Relaxed crystal structures

Mn5RuAl3B6 (Amm2), relaxed in r2SCAN:
{"group": "Amm2", "cell": {"a": 8.744, "b": 2.962, "c": 11.178}, "sites": [["Ru", "2a", 0, 0, 0.359], ["Mn", "4c", 0.3327, 0, 0.3489], ["Mn", "2a", 0, 0, 0.6422], ["Mn", "4c", 0.3349, 0, 0.6398], ["B", "2b", 0.5, 0, 0.2023], ["B", "2b", 0.5, 0, 0.7872], ["B", "4c", 0.17, 0, 0.1989], ["B", "4c", 0.1739, 0, 0.7852], ["Al", "2b", 0.5, 0, -0.006], ["Al", "4c", 0.1715, 0, -0.0037]]}
